Relaxed surfaces of MnPt3 (Pm-3m)

Miller indices refer to the conventional cell with roughly a = 3.9 Å. A slab's termination, or an adsorbate's site, needn't be the most stable one. Unless it was free, the lattice is the bulk crystal's, which may come from another functional.

A (111) slab (4 Mn and 12 Pt atoms, net moment 19.3 μB), relaxed in r2SCAN:
16
Lattice="5.528 0 0 2.764 4.7874 0 0 0 21.0504" pbc="T T F"
Mn 5.528 3.192 7.093
Pt 1.395 0.806 7.168
Pt 4.133 0.806 7.168
Pt 2.764 3.176 7.168
Mn 2.764 1.596 9.366
Pt 5.528 1.6 9.411
Pt 4.149 3.988 9.411
Pt 6.907 3.988 9.411
Pt 4.149 2.396 11.64
Pt 6.907 2.396 11.64
Pt 5.528 4.784 11.64
Mn 0 0 11.684
Pt 1.369 0.79 13.882
Pt 4.159 0.79 13.882
Pt 2.764 3.207 13.882
Mn 5.528 3.192 13.957

A (111) slab with H added as an adsorbate (1 H, 12 Mn and 36 Pt atoms, net moment 57.7 μB), relaxed in r2SCAN with the first 24 atoms held:
49
Lattice="8.292 4.7874 0 0 9.5747 0 0 0 21.0504" pbc="T T F"
Mn 0 3.192 5.843
Mn 5.528 3.192 5.843
Mn 2.764 7.979 5.843
Pt 1.395 0.806 5.918
Pt 2.764 3.176 5.918
Pt 1.369 5.593 5.918
Pt 4.159 5.593 5.918
Pt 6.897 5.593 5.918
Pt 0 7.964 5.918
Pt 5.528 7.964 5.918
Pt 4.133 10.38 5.918
Pt 6.923 10.38 5.918
Mn 2.764 1.596 8.116
Mn 0 6.383 8.116
Mn 5.528 6.383 8.116
Pt 0 1.6 8.161
Pt 1.379 3.988 8.161
Pt 4.149 3.988 8.161
Pt 6.907 3.988 8.161
Pt 2.764 6.387 8.161
Pt 1.385 8.775 8.161
Pt 4.143 8.775 8.161
Pt 6.913 8.775 8.161
Pt 5.528 11.174 8.161
Pt 1.379 2.397 10.386
Mn 2.762 4.788 10.431
Pt 5.528 4.776 10.388
Pt 1.385 7.185 10.386
Pt 4.146 7.18 10.388
Pt 6.91 7.18 10.388
Mn 0.002 9.575 10.431
Pt 2.774 9.573 10.4
Pt 8.282 9.573 10.4
Pt 4.146 11.961 10.391
Pt 6.91 11.961 10.391
Mn 5.528 9.577 10.462
Pt 1.37 0.793 12.627
Pt 2.751 3.213 12.629
Pt 1.394 5.58 12.627
Pt 4.128 5.569 12.631
Pt 6.928 5.569 12.631
Pt 0.013 8 12.629
Pt 5.528 7.962 12.641
Mn 5.528 3.206 12.688
Mn 2.766 7.969 12.704
Mn 8.29 7.969 12.704
Pt 4.137 10.348 12.691
Pt 6.919 10.348 12.691
H 5.528 10.687 13.731

A (111) slab with H added as an adsorbate (1 H, 12 Mn and 36 Pt atoms, net moment 57.7 μB), relaxed in r2SCAN with the first 24 atoms held:
49
Lattice="8.292 4.7874 0 0 9.5747 0 0 0 21.0504" pbc="T T F"
Mn 0 3.192 5.843
Mn 5.528 3.192 5.843
Mn 2.764 7.979 5.843
Pt 1.395 0.806 5.918
Pt 2.764 3.176 5.918
Pt 1.369 5.593 5.918
Pt 4.159 5.593 5.918
Pt 6.897 5.593 5.918
Pt 0 7.964 5.918
Pt 5.528 7.964 5.918
Pt 4.133 10.38 5.918
Pt 6.923 10.38 5.918
Mn 2.764 1.596 8.116
Mn 0 6.383 8.116
Mn 5.528 6.383 8.116
Pt 0 1.6 8.161
Pt 1.379 3.988 8.161
Pt 4.149 3.988 8.161
Pt 6.907 3.988 8.161
Pt 2.764 6.387 8.161
Pt 1.385 8.775 8.161
Pt 4.143 8.775 8.161
Pt 6.913 8.775 8.161
Pt 5.528 11.174 8.161
Pt 1.381 2.389 10.393
Pt 4.153 2.398 10.385
Pt 0 4.78 10.385
Mn 2.764 4.787 10.43
Pt 5.533 4.789 10.393
Pt 1.378 7.185 10.393
Pt 4.139 7.185 10.385
Pt 6.911 7.176 10.393
Pt 2.759 9.576 10.393
Mn 5.528 9.575 10.43
Pt 6.914 11.972 10.393
Mn 0 0 10.471
Pt 2.768 3.209 12.627
Pt 1.395 5.572 12.627
Pt 4.128 5.58 12.627
Pt 5.524 7.997 12.627
Pt 4.164 10.368 12.627
Pt 6.897 10.36 12.627
Pt 1.392 0.803 12.692
Mn 0 3.198 12.7
Mn 5.522 3.188 12.7
Pt 6.9 5.591 12.692
Pt 0 7.968 12.692
Mn 2.77 7.976 12.7
H 0 0 13.627

A (111) slab with H added as an adsorbate (1 H, 12 Mn and 36 Pt atoms, net moment 58.1 μB), relaxed in r2SCAN with the first 24 atoms held:
49
Lattice="8.292 4.7874 0 0 9.5747 0 0 0 21.0504" pbc="T T F"
Mn 0 3.192 5.843
Mn 5.528 3.192 5.843
Mn 2.764 7.979 5.843
Pt 1.395 0.806 5.918
Pt 2.764 3.176 5.918
Pt 1.369 5.593 5.918
Pt 4.159 5.593 5.918
Pt 6.897 5.593 5.918
Pt 0 7.964 5.918
Pt 5.528 7.964 5.918
Pt 4.133 10.38 5.918
Pt 6.923 10.38 5.918
Mn 2.764 1.596 8.116
Mn 0 6.383 8.116
Mn 5.528 6.383 8.116
Pt 0 1.6 8.161
Pt 1.379 3.988 8.161
Pt 4.149 3.988 8.161
Pt 6.907 3.988 8.161
Pt 2.764 6.387 8.161
Pt 1.385 8.775 8.161
Pt 4.143 8.775 8.161
Pt 6.913 8.775 8.161
Pt 5.528 11.174 8.161
Pt 1.363 2.366 10.404
Pt 4.135 2.387 10.389
Pt 0 4.768 10.39
Mn 2.754 4.778 10.433
Pt 5.519 4.782 10.389
Mn 8.281 4.781 10.445
Pt 1.373 7.177 10.391
Pt 4.13 7.191 10.39
Pt 6.902 7.176 10.391
Pt 2.731 9.572 10.404
Mn 5.515 9.571 10.433
Pt 6.901 11.964 10.389
Pt 2.762 3.211 12.633
Pt 1.385 5.57 12.633
Pt 4.117 5.583 12.627
Pt 6.898 5.559 12.636
Pt 5.516 7.989 12.633
Pt 6.893 10.349 12.627
Pt 4.162 10.362 12.633
Pt 8.263 12.769 12.636
Pt 1.365 0.788 12.73
Mn 5.515 3.184 12.7
Mn 2.75 7.98 12.709
Mn 8.286 7.966 12.709
H 1.076 0.621 14.26

A (111) slab with O added as an adsorbate (12 Mn, 1 O and 36 Pt atoms, net moment 57.3 μB), relaxed in r2SCAN with the first 24 atoms held:
49
Lattice="8.292 4.7874 0 0 9.5747 0 0 0 21.0504" pbc="T T F"
Mn 0 3.192 5.843
Mn 5.528 3.192 5.843
Mn 2.764 7.979 5.843
Pt 1.395 0.806 5.918
Pt 2.764 3.176 5.918
Pt 1.369 5.593 5.918
Pt 4.159 5.593 5.918
Pt 6.897 5.593 5.918
Pt 0 7.964 5.918
Pt 5.528 7.964 5.918
Pt 4.133 10.38 5.918
Pt 6.923 10.38 5.918
Mn 2.764 1.596 8.116
Mn 0 6.383 8.116
Mn 5.528 6.383 8.116
Pt 0 1.6 8.161
Pt 1.379 3.988 8.161
Pt 4.149 3.988 8.161
Pt 6.907 3.988 8.161
Pt 2.764 6.387 8.161
Pt 1.385 8.775 8.161
Pt 4.143 8.775 8.161
Pt 6.913 8.775 8.161
Pt 5.528 11.174 8.161
Mn 0 0 10.44
Pt 1.38 2.393 10.396
Pt 4.148 2.403 10.38
Pt 0 4.77 10.401
Mn 2.767 4.794 10.421
Pt 5.55 4.784 10.417
Pt 1.383 7.176 10.386
Pt 4.144 7.191 10.38
Pt 6.912 7.18 10.396
Pt 2.742 9.571 10.417
Mn 5.525 9.581 10.421
Pt 6.909 11.964 10.386
Pt 2.789 3.241 12.617
Pt 1.399 5.586 12.63
Pt 4.103 5.609 12.625
Pt 0 7.97 12.63
Pt 5.503 8.029 12.617
Pt 4.189 10.396 12.625
Pt 6.893 10.374 12.63
Mn 5.526 3.194 12.707
Pt 6.833 5.552 12.669
Mn 2.766 7.981 12.707
Pt 1.459 10.34 12.669
Mn 0 3.268 12.796
O 0 1.637 13.809

A (111) slab with S added as an adsorbate (12 Mn, 36 Pt and 1 S atoms, net moment 57.6 μB), relaxed in r2SCAN with the first 24 atoms held:
49
Lattice="8.292 4.7874 0 0 9.5747 0 0 0 21.0504" pbc="T T F"
Mn 0 3.192 5.843
Mn 5.528 3.192 5.843
Mn 2.764 7.979 5.843
Pt 1.395 0.806 5.918
Pt 2.764 3.176 5.918
Pt 1.369 5.593 5.918
Pt 4.159 5.593 5.918
Pt 6.897 5.593 5.918
Pt 0 7.964 5.918
Pt 5.528 7.964 5.918
Pt 4.133 10.38 5.918
Pt 6.923 10.38 5.918
Mn 2.764 1.596 8.116
Mn 0 6.383 8.116
Mn 5.528 6.383 8.116
Pt 0 1.6 8.161
Pt 1.379 3.988 8.161
Pt 4.149 3.988 8.161
Pt 6.907 3.988 8.161
Pt 2.764 6.387 8.161
Pt 1.385 8.775 8.161
Pt 4.143 8.775 8.161
Pt 6.913 8.775 8.161
Pt 5.528 11.174 8.161
Pt 1.381 2.385 10.398
Pt 4.146 2.405 10.384
Pt 0 4.769 10.396
Mn 2.77 4.791 10.423
Pt 5.556 4.786 10.412
Pt 1.383 7.178 10.385
Pt 4.146 7.193 10.384
Pt 6.911 7.173 10.398
Pt 2.736 9.574 10.412
Mn 5.522 9.579 10.423
Pt 6.909 11.966 10.385
Mn 0 0.004 10.455
Pt 2.787 3.238 12.625
Pt 1.4 5.592 12.626
Pt 4.105 5.606 12.627
Pt 0 7.968 12.633
Pt 5.505 8.026 12.625
Pt 4.187 10.394 12.627
Pt 6.892 10.38 12.626
Mn 5.521 3.192 12.705
Mn 0 3.274 12.722
Pt 6.837 5.551 12.7
Mn 2.771 7.979 12.705
Pt 1.455 10.339 12.7
S 0 1.521 14.302
